Relaxed structures from a DFT study of Ti(CH3)2Cp2 adsorbed on Al-terminated Al3Ti(110) precovered with 2.7 CH3CH(CH2)CH3 per nm²

They can include metastable forms and reference structures, such as a clean host or a free molecule. Learned potentials proposed many of the starting structures, and made any amorphous part.

A slab (Al88C32H61Ti25, net moment 1 μB), relaxed in rev-vdW-DF2 with the first 64 atoms held:
206
Lattice="13.8447 0 0 -3.1364 13.4847 0 0 0 27.5" pbc="T T F"
Al 2.4 0.843 6
Al 9.322 0.843 6
Al 0.277 2.528 6
Al 7.2 2.528 6
Al 5.077 4.214 6
Al 11.999 4.214 6
Al 2.954 5.9 6
Al 9.877 5.9 6
Al 0.832 7.585 6
Al 7.754 7.585 6
Al -1.291 9.271 6
Al 5.631 9.271 6
Al 3.509 10.956 6
Al 10.431 10.956 6
Al 1.386 12.642 6
Al 8.309 12.642 6
Al 0 0 7.355
Ti 6.922 0 7.355
Al 4.8 1.686 7.355
Ti 11.722 1.686 7.355
Ti 2.677 3.371 7.355
Al 9.599 3.371 7.355
Al 0.554 5.057 7.355
Ti 7.477 5.057 7.355
Ti -1.568 6.742 7.355
Al 5.354 6.742 7.355
Ti 3.232 8.428 7.355
Al 10.154 8.428 7.355
Al 1.109 10.114 7.355
Ti 8.031 10.114 7.355
Ti -1.014 11.799 7.355
Al 5.909 11.799 7.355
Al 2.4 0.843 8.71
Al 9.322 0.843 8.71
Al 0.277 2.528 8.71
Al 7.2 2.528 8.71
Al 5.077 4.214 8.71
Al 11.999 4.214 8.71
Al 2.954 5.9 8.71
Al 9.877 5.9 8.71
Al 0.832 7.585 8.71
Al 7.754 7.585 8.71
Al -1.291 9.271 8.71
Al 5.631 9.271 8.71
Al 3.509 10.956 8.71
Al 10.431 10.956 8.71
Al 1.386 12.642 8.71
Al 8.309 12.642 8.71
Ti 0 0 10.066
Al 6.922 0 10.066
Ti 4.8 1.686 10.066
Al 11.722 1.686 10.066
Al 2.677 3.371 10.066
Ti 9.599 3.371 10.066
Ti 0.554 5.057 10.066
Al 7.477 5.057 10.066
Al -1.568 6.742 10.066
Ti 5.354 6.742 10.066
Al 3.232 8.428 10.066
Ti 10.154 8.428 10.066
Ti 1.109 10.114 10.066
Al 8.031 10.114 10.066
Al -1.014 11.799 10.066
Ti 5.909 11.799 10.066
Al 0.281 2.526 11.319
Al 9.886 5.9 11.319
Al 0.831 7.581 11.333
Al 5.633 9.278 11.336
Al 7.196 2.527 11.375
Al 5.079 4.204 11.371
Al 10.431 10.953 11.365
Al 1.379 12.641 11.358
Al 8.316 12.642 11.373
Al 2.394 0.84 11.49
Al 9.325 0.843 11.456
Al 12.005 4.201 11.48
Al 2.968 5.911 11.49
Al 7.759 7.581 11.5
Al -1.285 9.27 11.494
Al 3.5 10.958 11.501
Ti 11.75 1.658 12.721
Ti 3.237 8.433 12.724
Ti -1.02 11.781 12.742
Ti 6.899 0.026 12.776
Ti 2.686 3.388 12.764
Ti 7.49 5.035 12.751
Ti 12.276 6.724 12.764
Ti 8.02 10.132 12.761
Al 0.046 0.014 12.917
Al 9.615 3.323 12.936
Al 4.734 1.663 12.995
Al 5.358 6.727 12.951
Al 10.161 8.445 12.976
Al 1.118 10.122 12.977
Al 5.876 11.83 13.035
Al 0.576 5.067 13.055
Al 0.266 2.533 13.888
Al 9.893 5.888 13.891
Al 0.83 7.589 13.922
Al 5.622 9.267 13.926
Al 7.157 2.523 13.985
Al 5.085 4.192 13.998
Al 10.433 10.99 13.982
Al 1.365 12.643 13.968
Al 8.324 12.637 13.98
Al 2.363 0.779 14.343
Al 9.34 0.876 14.284
Al 11.979 4.165 14.316
Al 2.996 5.912 14.33
Al 7.753 7.631 14.364
Al -1.316 9.194 14.354
Al 3.513 11.004 14.365
H 4.406 7.018 16.117
H 5.667 12.184 16.149
H 9.452 2.46 16.188
C 3.412 6.548 16.235
H 0.764 0.317 16.284
C 1.66 0.97 16.269
C 9.584 1.377 16.291
H 1.29 2.013 16.33
H 9.159 6.841 16.311
C 8.105 7.188 16.331
H 8.036 10.015 16.328
C 11.731 3.932 16.36
H 2.716 7.382 16.411
H 3.586 9.511 16.441
C -1.315 9.594 16.353
H -0.559 10.396 16.398
C 3.323 10.58 16.36
H 10.612 1.04 16.454
H 11.76 2.835 16.453
H 7.505 6.278 16.515
H 11.882 6.872 16.505
H 0.542 7.441 16.533
H 4.477 0.967 16.561
H 2.183 4.049 16.562
H 4.853 4.173 16.644
H 10.756 4.379 16.593
H -2.275 10.106 16.553
H 2.237 10.637 16.571
H 6.037 10.584 16.802
H 3.469 13.356 16.762
H 8.836 0.882 16.914
H 8.289 4.219 16.876
H 9.606 9.447 16.905
H 0.136 12.237 16.932
H 12.529 4.398 16.953
C 5.571 11.544 17.043
H 3.734 2.473 17.122
H 5.818 8.509 17.099
C 8.546 9.543 17.184
C 3.88 1.419 17.373
H 1.254 5.277 17.445
C 3.414 5.608 17.449
C 0.393 8.065 17.435
H 1.128 8.883 17.404
C 4.101 11.38 17.418
C 2.537 0.708 17.504
C 2.186 4.691 17.461
C 4.718 4.816 17.535
C 11.827 7.41 17.468
C 7.94 8.176 17.501
C -1.039 8.582 17.474
H 5.587 5.488 17.577
H 10.791 7.751 17.607
H 13.368 1.804 17.678
C 3.469 12.742 17.681
C -0.414 12.704 17.767
H 8.536 13.209 17.763
C 8.557 3.978 17.905
C 6.481 8.278 17.949
H 6.152 12.007 17.86
H -1.381 12.186 17.859
H 8.48 10.227 18.047
H 2.427 12.641 18.013
H 4.472 1.362 18.302
H 7.342 2.137 18.307
H 2.169 4.037 18.349
H 12.065 6.694 18.274
H 0.619 7.428 18.306
H 2.014 1.137 18.386
Ti 10.398 2.569 18.386
H 4.748 4.159 18.418
H 3.364 6.239 18.361
H 6.136 7.328 18.383
H 8.503 7.765 18.367
H -1.166 9.119 18.439
H 4.06 10.807 18.368
C 11.738 0.524 18.499
C 12.63 1.62 18.454
H 9.978 5.623 18.457
H 4.023 13.291 18.463
C 8.05 2.883 18.66
C 9.438 4.723 18.737
H 6.344 9.066 18.707
H 0.16 12.525 18.69
C 12.398 2.433 19.599
C 10.932 0.651 19.659
C 8.633 2.941 19.945
H 12.941 3.338 19.861
C 9.494 4.077 19.991
H 7.02 13.443 19.979
C 11.37 1.812 20.358
H 8.46 2.236 20.754
H 10.092 4.395 20.841
H 10.988 2.156 21.314

A slab (Al88C32H61Ti25), relaxed in rev-vdW-DF2 with the first 64 atoms held:
206
Lattice="13.8447 0 0 -3.1364 13.4847 0 0 0 27.5" pbc="T T F"
Al 2.4 0.843 6
Al 9.322 0.843 6
Al 0.277 2.528 6
Al 7.2 2.528 6
Al 5.077 4.214 6
Al 11.999 4.214 6
Al 2.954 5.9 6
Al 9.877 5.9 6
Al 0.832 7.585 6
Al 7.754 7.585 6
Al -1.291 9.271 6
Al 5.631 9.271 6
Al 3.509 10.956 6
Al 10.431 10.956 6
Al 1.386 12.642 6
Al 8.309 12.642 6
Al 0 0 7.355
Ti 6.922 0 7.355
Al 4.8 1.686 7.355
Ti 11.722 1.686 7.355
Ti 2.677 3.371 7.355
Al 9.599 3.371 7.355
Al 0.554 5.057 7.355
Ti 7.477 5.057 7.355
Ti -1.568 6.742 7.355
Al 5.354 6.742 7.355
Ti 3.232 8.428 7.355
Al 10.154 8.428 7.355
Al 1.109 10.114 7.355
Ti 8.031 10.114 7.355
Ti -1.014 11.799 7.355
Al 5.909 11.799 7.355
Al 2.4 0.843 8.71
Al 9.322 0.843 8.71
Al 0.277 2.528 8.71
Al 7.2 2.528 8.71
Al 5.077 4.214 8.71
Al 11.999 4.214 8.71
Al 2.954 5.9 8.71
Al 9.877 5.9 8.71
Al 0.832 7.585 8.71
Al 7.754 7.585 8.71
Al -1.291 9.271 8.71
Al 5.631 9.271 8.71
Al 3.509 10.956 8.71
Al 10.431 10.956 8.71
Al 1.386 12.642 8.71
Al 8.309 12.642 8.71
Ti 0 0 10.066
Al 6.922 0 10.066
Ti 4.8 1.686 10.066
Al 11.722 1.686 10.066
Al 2.677 3.371 10.066
Ti 9.599 3.371 10.066
Ti 0.554 5.057 10.066
Al 7.477 5.057 10.066
Al -1.568 6.742 10.066
Ti 5.354 6.742 10.066
Al 3.232 8.428 10.066
Ti 10.154 8.428 10.066
Ti 1.109 10.114 10.066
Al 8.031 10.114 10.066
Al -1.014 11.799 10.066
Ti 5.909 11.799 10.066
Al 0.28 2.531 11.347
Al 2.954 5.903 11.331
Al 9.875 5.899 11.327
Al 5.629 9.269 11.319
Al 1.394 12.649 11.324
Al 9.329 0.842 11.399
Al 7.205 2.523 11.372
Al -1.296 9.279 11.38
Al 10.428 10.958 11.416
Al 8.311 12.642 11.409
Al 2.408 0.846 11.498
Al 5.077 4.214 11.484
Al 12.001 4.222 11.493
Al 0.827 7.582 11.455
Al 7.746 7.577 11.5
Al 3.505 10.949 11.506
Ti 2.65 3.401 12.749
Ti 7.499 5.015 12.741
Ti 12.249 6.783 12.74
Ti 6.921 0.018 12.751
Ti 11.741 1.671 12.764
Ti 3.245 8.392 12.753
Ti 8.015 10.128 12.763
Ti -0.995 11.786 12.755
Al 0.037 0 12.981
Al 4.779 1.721 12.991
Al 9.654 3.381 12.977
Al 0.491 5.067 12.973
Al 5.39 6.701 12.96
Al 10.107 8.435 12.982
Al 1.132 10.065 13.044
Al 5.884 11.802 12.968
Al 0.279 2.523 13.948
Al 2.94 5.901 13.91
Al 9.872 5.909 13.909
Al 5.633 9.266 13.894
Al 1.42 12.63 13.899
Al 9.336 0.842 14.034
Al 7.239 2.521 13.99
Al -1.329 9.291 13.992
Al 8.311 12.643 14.046
Al 10.426 10.972 14.07
Al 0.784 7.552 14.285
Al 2.398 0.872 14.37
Al 5.093 4.207 14.362
Al 11.984 4.208 14.358
Al 7.756 7.598 14.355
Al 3.547 11 14.38
H 5.166 13.109 16.214
C 2.831 0.547 16.342
H 11.109 1.861 16.269
H 9.402 3.813 16.286
H 9.864 8.841 16.331
H 0.034 0.161 16.388
C 4.914 4.504 16.363
C 12.149 4.509 16.372
H 4.724 5.592 16.44
C 7.497 7.288 16.354
C 0.776 7.416 16.386
C 3.731 10.644 16.392
H 0.025 12.977 16.382
H 3.737 1.156 16.519
H 6.213 2.077 16.509
H 11.983 5.594 16.51
H 7.864 6.261 16.515
H 6.398 7.231 16.48
H 4.525 9.879 16.479
H 7.568 10.092 16.469
H -0.623 4.342 16.591
H 1.256 6.458 16.602
H -0.287 7.484 16.635
H 1.392 8.318 16.564
H 2.793 10.109 16.646
H 2.715 13.289 16.579
H 0.997 2.642 16.731
H 3.985 4.006 16.703
H 7.026 4.436 16.784
H 6.147 11.872 17.035
H 0.547 10.532 17.061
H -2.259 12.308 17.203
C 5.276 12.532 17.15
H 12.519 1.924 17.341
C 11.465 2.216 17.252
C 6.088 4.121 17.277
C 9.81 4.097 17.273
H 10.118 7.38 17.32
H 3.587 7.474 17.276
C 9.606 8.356 17.291
H -1.671 9.053 17.338
C -2.549 13.367 17.303
C 11.288 3.728 17.378
H 9.652 5.18 17.403
C 8.091 8.209 17.425
C 7.424 9.582 17.438
C 3.987 11.755 17.424
C 1.825 0.766 17.48
C 6.155 2.613 17.474
C 2.816 12.726 17.521
C 1.467 2.242 17.648
H 6.341 9.491 17.615
H 1.86 12.217 17.703
H 2.374 2.841 17.836
H 10.894 1.68 18.029
H 5.251 2.248 17.993
H 9.213 3.577 18.04
C 0.18 10.116 17.998
H 5.489 13.251 17.958
H 7.034 2.316 18.07
H 10.007 8.982 18.105
C -0.995 9.332 18.143
H 7.844 10.229 18.225
H 10.604 13.453 18.156
H 2.428 5.274 18.327
C 3.191 7.376 18.286
H 2.968 13.457 18.329
H 2.319 0.446 18.423
H 11.626 4.017 18.395
H 7.896 7.74 18.414
H 4.11 11.275 18.421
H 0.767 2.402 18.484
H 5.987 5.92 18.521
C 6.016 4.826 18.636
H -1.421 6.425 18.674
Ti 0.885 7.928 18.741
C 2.582 6.222 18.838
H -0.018 5.342 18.893
H 3.552 9.403 19.135
H 5.107 4.522 19.183
C -0.469 6.294 19.212
H 6.888 4.572 19.263
C 3.157 8.399 19.26
C 0.774 10.249 19.273
C -1.131 8.984 19.506
H 1.681 10.802 19.501
H -1.933 8.395 19.938
C 2.191 6.522 20.166
C -0.028 9.535 20.207
H -0.696 6.222 20.288
C 2.539 7.869 20.429
H 1.696 5.841 20.852
H 0.15 9.454 21.276
H 2.385 8.399 21.364

A slab (Al88C32H61Ti25, net moment 0.1 μB), relaxed in rev-vdW-DF2 with the first 64 atoms held:
206
Lattice="13.8447 0 0 -3.1364 13.4847 0 0 0 27.5" pbc="T T F"
Al 2.4 0.843 6
Al 9.322 0.843 6
Al 0.277 2.528 6
Al 7.2 2.528 6
Al 5.077 4.214 6
Al 11.999 4.214 6
Al 2.954 5.9 6
Al 9.877 5.9 6
Al 0.832 7.585 6
Al 7.754 7.585 6
Al -1.291 9.271 6
Al 5.631 9.271 6
Al 3.509 10.956 6
Al 10.431 10.956 6
Al 1.386 12.642 6
Al 8.309 12.642 6
Al 0 0 7.355
Ti 6.922 0 7.355
Al 4.8 1.686 7.355
Ti 11.722 1.686 7.355
Ti 2.677 3.371 7.355
Al 9.599 3.371 7.355
Al 0.554 5.057 7.355
Ti 7.477 5.057 7.355
Ti -1.568 6.742 7.355
Al 5.354 6.742 7.355
Ti 3.232 8.428 7.355
Al 10.154 8.428 7.355
Al 1.109 10.114 7.355
Ti 8.031 10.114 7.355
Ti -1.014 11.799 7.355
Al 5.909 11.799 7.355
Al 2.4 0.843 8.71
Al 9.322 0.843 8.71
Al 0.277 2.528 8.71
Al 7.2 2.528 8.71
Al 5.077 4.214 8.71
Al 11.999 4.214 8.71
Al 2.954 5.9 8.71
Al 9.877 5.9 8.71
Al 0.832 7.585 8.71
Al 7.754 7.585 8.71
Al -1.291 9.271 8.71
Al 5.631 9.271 8.71
Al 3.509 10.956 8.71
Al 10.431 10.956 8.71
Al 1.386 12.642 8.71
Al 8.309 12.642 8.71
Ti 0 0 10.066
Al 6.922 0 10.066
Ti 4.8 1.686 10.066
Al 11.722 1.686 10.066
Al 2.677 3.371 10.066
Ti 9.599 3.371 10.066
Ti 0.554 5.057 10.066
Al 7.477 5.057 10.066
Al -1.568 6.742 10.066
Ti 5.354 6.742 10.066
Al 3.232 8.428 10.066
Ti 10.154 8.428 10.066
Ti 1.109 10.114 10.066
Al 8.031 10.114 10.066
Al -1.014 11.799 10.066
Ti 5.909 11.799 10.066
Al 0.279 2.532 11.337
Al 2.952 5.903 11.333
Al 9.876 5.901 11.332
Al 5.63 9.27 11.328
Al 1.391 12.649 11.325
Al 9.329 0.842 11.396
Al 7.206 2.523 11.367
Al -1.296 9.28 11.38
Al 10.427 10.956 11.412
Al 8.311 12.642 11.409
Al 2.402 0.844 11.496
Al 5.073 4.209 11.488
Al 12.004 4.225 11.497
Al 0.829 7.587 11.453
Al 7.746 7.576 11.501
Al 3.506 10.95 11.502
Ti 6.918 0.017 12.747
Ti 2.644 3.396 12.744
Ti 7.5 5.013 12.744
Ti 12.254 6.789 12.74
Ti 11.741 1.673 12.764
Ti 3.251 8.398 12.755
Ti 8.016 10.128 12.765
Ti -0.998 11.786 12.753
Al 4.77 1.719 12.996
Al 9.655 3.38 12.993
Al 0.504 5.078 12.963
Al 5.396 6.702 12.978
Al 10.101 8.428 12.985
Al 1.135 10.071 13.04
Al 5.884 11.8 12.96
Al -3.106 13.481 12.97
Al 0.277 2.523 13.93
Al 2.955 5.905 13.911
Al 9.88 5.905 13.917
Al 5.636 9.265 13.909
Al 1.408 12.633 13.9
Al 9.335 0.84 14.028
Al 7.235 2.511 13.977
Al -1.331 9.292 13.991
Al 8.308 12.641 14.047
Al 10.425 10.97 14.062
Al 0.798 7.565 14.279
Al 2.376 0.846 14.377
Al 5.103 4.209 14.368
Al 12.001 4.241 14.357
Al 7.747 7.582 14.364
Al 3.562 11.024 14.382
H 5.384 13.055 16.188
H 10.492 2.345 16.282
C 12.372 4.545 16.344
H 9.76 9.012 16.284
H 10.652 13.392 16.322
C 2.695 0.543 16.374
H 7.514 3.716 16.417
C 4.784 4.177 16.379
H -0.396 4.313 16.437
C 7.554 7.202 16.362
C 0.823 7.506 16.38
C 3.729 10.758 16.408
H -0.061 12.992 16.434
H 2.898 13.48 16.399
H 3.699 3.984 16.471
H 12.296 5.638 16.485
H 7.987 6.197 16.497
H 6.464 7.074 16.518
H 1.492 8.377 16.513
H 4.503 9.979 16.537
H 7.402 9.997 16.537
H 3.559 1.195 16.602
H 0.557 2.397 16.591
H 1.254 6.529 16.611
H 5.513 2.18 16.735
H -0.225 7.644 16.658
H 2.776 10.26 16.675
H 12.103 1.799 16.779
H 4.954 5.202 16.765
H 9.669 4.706 16.888
H 0.55 10.573 17.029
C 11.226 2.376 17.107
H 3.703 7.519 17.095
H 10.201 7.517 17.144
C 5.558 3.164 17.239
C 9.608 8.443 17.219
H 6.189 11.828 17.192
H -2.291 12.168 17.249
C 5.368 12.558 17.175
C -2.665 13.205 17.274
C 7.026 3.546 17.393
C 11.574 3.826 17.448
C 8.121 8.15 17.427
C 4.004 11.904 17.397
C 2.912 12.969 17.378
C 1.619 0.716 17.455
C 1.093 2.147 17.523
C 7.338 9.458 17.499
H 1.909 12.549 17.547
H 1.911 2.877 17.631
H -1.616 9.091 17.601
H 6.274 9.272 17.715
C 10.301 4.599 17.787
H 7.595 2.76 17.917
H 5.571 13.329 17.937
H 10.778 1.858 17.972
H 7.123 4.482 17.969
H 10.005 9.049 18.05
C 0.294 10.178 18.012
H 6.226 0.251 18.149
C 3.363 7.419 18.126
H 10.44 13.283 18.088
H 2.572 5.328 18.191
H 10.533 5.608 18.16
C -0.852 9.397 18.312
H 7.734 10.124 18.284
H 2.096 0.494 18.434
H 0.386 2.286 18.357
H 12.201 3.812 18.363
H 8.019 7.646 18.412
H 4.026 11.471 18.423
H 3.888 2.65 18.567
C 4.926 3.008 18.63
H 9.704 4.082 18.553
C 2.768 6.269 18.701
Ti 1.092 8.007 18.723
H -1.234 6.543 18.767
H 0.162 5.432 18.871
H 3.806 9.43 18.978
C 3.402 8.432 19.112
H 5.492 2.292 19.249
H 4.922 3.978 19.156
C -0.255 6.381 19.242
C 1.037 10.34 19.204
H 1.963 10.898 19.308
C -0.825 9.082 19.69
C 2.457 6.559 20.052
H -1.569 8.502 20.226
C 0.348 9.653 20.244
H -0.418 6.28 20.327
C 2.844 7.897 20.309
H 1.992 5.878 20.758
H 2.754 8.418 21.257
H 0.645 9.608 21.287

A slab (Al88C32H61Ti25), relaxed in rev-vdW-DF2 with the first 64 atoms held:
206
Lattice="13.8447 0 0 -3.1364 13.4847 0 0 0 27.5" pbc="T T F"
Al 2.4 0.843 6
Al 9.322 0.843 6
Al 0.277 2.528 6
Al 7.2 2.528 6
Al 5.077 4.214 6
Al 11.999 4.214 6
Al 2.954 5.9 6
Al 9.877 5.9 6
Al 0.832 7.585 6
Al 7.754 7.585 6
Al -1.291 9.271 6
Al 5.631 9.271 6
Al 3.509 10.956 6
Al 10.431 10.956 6
Al 1.386 12.642 6
Al 8.309 12.642 6
Al 0 0 7.355
Ti 6.922 0 7.355
Al 4.8 1.686 7.355
Ti 11.722 1.686 7.355
Ti 2.677 3.371 7.355
Al 9.599 3.371 7.355
Al 0.554 5.057 7.355
Ti 7.477 5.057 7.355
Ti -1.568 6.742 7.355
Al 5.354 6.742 7.355
Ti 3.232 8.428 7.355
Al 10.154 8.428 7.355
Al 1.109 10.114 7.355
Ti 8.031 10.114 7.355
Ti -1.014 11.799 7.355
Al 5.909 11.799 7.355
Al 2.4 0.843 8.71
Al 9.322 0.843 8.71
Al 0.277 2.528 8.71
Al 7.2 2.528 8.71
Al 5.077 4.214 8.71
Al 11.999 4.214 8.71
Al 2.954 5.9 8.71
Al 9.877 5.9 8.71
Al 0.832 7.585 8.71
Al 7.754 7.585 8.71
Al -1.291 9.271 8.71
Al 5.631 9.271 8.71
Al 3.509 10.956 8.71
Al 10.431 10.956 8.71
Al 1.386 12.642 8.71
Al 8.309 12.642 8.71
Ti 0 0 10.066
Al 6.922 0 10.066
Ti 4.8 1.686 10.066
Al 11.722 1.686 10.066
Al 2.677 3.371 10.066
Ti 9.599 3.371 10.066
Ti 0.554 5.057 10.066
Al 7.477 5.057 10.066
Al -1.568 6.742 10.066
Ti 5.354 6.742 10.066
Al 3.232 8.428 10.066
Ti 10.154 8.428 10.066
Ti 1.109 10.114 10.066
Al 8.031 10.114 10.066
Al -1.014 11.799 10.066
Ti 5.909 11.799 10.066
Al 12.006 4.204 11.335
Al 0.286 2.537 11.364
Al 7.195 2.531 11.367
Al 5.08 4.209 11.403
Al 2.97 5.9 11.369
Al -1.294 9.264 11.361
Al 5.624 9.277 11.354
Al 10.425 10.94 11.403
Al 3.509 10.959 11.405
Al 1.387 12.637 11.366
Al 8.312 12.636 11.377
Al 2.402 0.84 11.495
Al 9.322 0.854 11.495
Al 9.891 5.89 11.473
Al 0.84 7.577 11.487
Al 7.743 7.574 11.464
Ti 11.757 1.664 12.735
Ti 3.253 8.428 12.742
Ti -1.011 11.76 12.747
Ti 6.895 0.005 12.764
Ti 2.679 3.395 12.761
Ti 7.483 5.036 12.762
Ti -1.555 6.742 12.763
Ti 8.01 10.122 12.757
Al 5.399 6.771 12.93
Al 4.726 1.643 13.003
Al 9.602 3.33 12.989
Al 0.598 5.131 13.021
Al 10.078 8.346 12.968
Al 1.089 10.045 12.966
Al 5.919 11.864 13.003
Al -3.087 13.483 12.977
Al 12.046 4.13 13.922
Al 0.305 2.521 13.969
Al 7.162 2.534 13.982
Al 5.085 4.224 14.031
Al 2.999 5.909 13.99
Al -1.333 9.268 13.982
Al 5.595 9.315 13.967
Al 3.493 10.947 14.038
Al 10.416 10.934 14.036
Al 1.388 12.594 13.978
Al 8.337 12.627 14.003
Al 9.89 5.821 14.269
Al 7.697 7.618 14.328
Al 2.351 0.762 14.401
Al 9.328 0.835 14.376
Al 0.856 7.641 14.409
H 11.713 6.799 15.751
C 10.738 6.376 16.069
H 6.301 6.701 16.171
H 1.206 10.308 16.212
C 7.268 7.226 16.289
H 10.128 7.254 16.345
H -2.727 12.393 16.305
C 2.568 0.777 16.434
H -0.286 1.338 16.371
C 9.339 1.306 16.367
H 11.613 3.63 16.356
C 1.02 7.46 16.44
H 6.113 9.888 16.409
H 4.753 12.338 16.375
H 10.293 1.846 16.511
H 8.54 2.06 16.506
H 3.405 0.082 16.642
H 2.958 1.787 16.647
H -0.9 4.802 16.641
H 7.991 6.445 16.571
H 2.072 7.156 16.585
H -1.162 9.331 16.611
H 7.306 12.157 16.577
H 4.884 2.641 16.655
H 0.419 6.566 16.691
H 8.671 9.643 16.682
H 2.783 3.907 16.781
H 4.703 5.797 16.877
H 5.025 8.614 17.042
H 9.169 4.279 17.087
C 12.006 4.395 17.055
H 2.603 9.625 17.083
C 5.948 9.182 17.246
C 1.527 9.848 17.165
H 7.014 0.127 17.259
C 0.279 1.481 17.311
H 0.646 2.52 17.331
H 6.693 4.523 17.34
C 10.968 5.487 17.301
H -1.41 11.799 17.34
C -2.23 12.529 17.283
C 4.745 12.934 17.306
C 1.424 0.475 17.416
C 7.155 8.261 17.418
C 0.715 8.582 17.446
C 9.188 0.229 17.45
C 7.257 12.775 17.493
C 5.39 2.719 17.615
C 2.951 4.604 17.6
C 3.955 5.612 17.643
C -0.773 8.903 17.556
C 8.435 9.081 17.604
H 8.203 13.335 17.572
H -1.366 8.004 17.778
H 9.299 8.44 17.839
C 9.684 4.877 17.858
C 6.345 3.71 17.973
H 12.255 3.859 17.985
H 1.394 10.6 17.961
H 13.405 1.36 18.139
H 11.388 6.143 18.094
H 5.778 9.802 18.141
H 4.592 12.24 18.149
H 10.879 12.287 18.067
H 8.987 5.651 18.213
H -0.966 9.646 18.347
H 7.198 12.082 18.347
H 1.844 0.574 18.439
H 9.149 0.756 18.427
H 6.99 7.692 18.36
H 1.035 8.204 18.44
H 8.327 9.809 18.424
C 5.223 1.849 18.718
H 9.901 4.206 18.706
H 4.54 1.005 18.768
C 2.181 4.71 18.784
C 3.808 6.326 18.855
H 1.343 4.077 19.061
H 4.441 7.139 19.2
C 6.778 3.435 19.294
Ti 4.441 4.043 19.366
C 2.714 5.765 19.559
C 6.082 2.293 19.754
H 7.5 4.014 19.861
H 2.555 2.098 20.042
H 2.376 6.06 20.549
C 3.196 2.786 20.618
H 6.156 1.862 20.748
H 6.056 5.869 20.738
C 5.31 5.115 21.04
H 2.541 3.423 21.234
H 3.829 2.179 21.282
H 4.515 5.632 21.598
H 5.806 4.397 21.711
